Relaxed point defects in MgTaRu2 (Fm-3m)

Each is one defect in a periodic cell, named by the atoms that it adds and removes. Nearby atoms may have rearranged, and its site needn't be the most stable one. Unless it was free, the lattice is the bulk crystal's, which may come from another functional.

One Ru vacancy (Mg16Ru31Ta16), relaxed in r2SCAN:
63
Lattice="-6.2201 6.2201 -6.2201 6.2201 6.2201 -6.2201 6.2201 -6.2201 -6.2201" pbc="T T T"
Ru 4.68 4.68 -17.11
Ta 6.182 6.182 -15.512
Ru 4.65 1.559 -13.98
Ru 1.559 4.65 -13.98
Ru 4.663 4.663 -13.993
Ta 9.331 0.001 -12.439
Mg 0.06 0.06 -12.381
Mg 3.051 3.051 -12.381
Ta 6.219 3.109 -12.439
Mg 9.318 3.115 -12.445
Ta 3.109 6.219 -12.439
Mg 6.216 6.216 -12.428
Ta 0.001 9.331 -12.439
Mg 3.115 9.318 -12.445
Ru 4.65 -1.54 -10.881
Ru 4.682 1.555 -10.885
Ru 7.775 1.555 -10.885
Ru 10.869 1.555 -10.885
Ru -1.54 4.65 -10.881
Ru 1.555 4.682 -10.885
Ru 4.65 4.65 -10.889
Ru 1.555 7.775 -10.885
Ru 1.555 10.869 -10.885
Mg 3.051 0.06 -9.39
Mg 0.06 3.051 -9.39
Ta 6.219 0.001 -9.331
Mg 9.318 -0.005 -9.326
Ta 3.148 3.148 -9.292
Mg 6.232 3.115 -9.326
Ta 0.001 6.219 -9.331
Mg 3.115 6.232 -9.326
Mg -0.005 9.318 -9.326
Ru 4.68 -4.669 -7.76
Ru 4.663 -1.553 -7.777
Ru 1.559 -1.54 -7.79
Ru -1.54 1.559 -7.79
Ru 1.555 1.555 -7.758
Ru 4.65 1.551 -7.79
Ru 7.775 1.555 -7.775
Ru -4.669 4.68 -7.76
Ru -1.553 4.663 -7.777
Ru 1.551 4.65 -7.79
Ru 4.667 4.667 -7.773
Ru 1.555 7.775 -7.775
Ta 6.182 -3.072 -6.258
Ta -3.072 6.182 -6.258
Ta 3.109 0.001 -6.221
Mg 6.216 0.012 -6.225
Ta 0.001 3.109 -6.221
Mg 3.115 3.115 -6.208
Mg 0.012 6.216 -6.225
Ru 1.555 -1.555 -4.665
Ru -1.555 1.555 -4.665
Ru 1.555 1.555 -4.665
Ru 4.665 1.555 -4.665
Ru 1.555 4.665 -4.665
Ta 3.111 -3.111 -3.111
Ta 0.001 0.001 -3.109
Mg 3.115 -0.005 -3.122
Ta -3.111 3.111 -3.111
Mg -0.005 3.115 -3.122
Ta 3.109 3.109 -3.109
Ru 1.555 1.555 -1.572
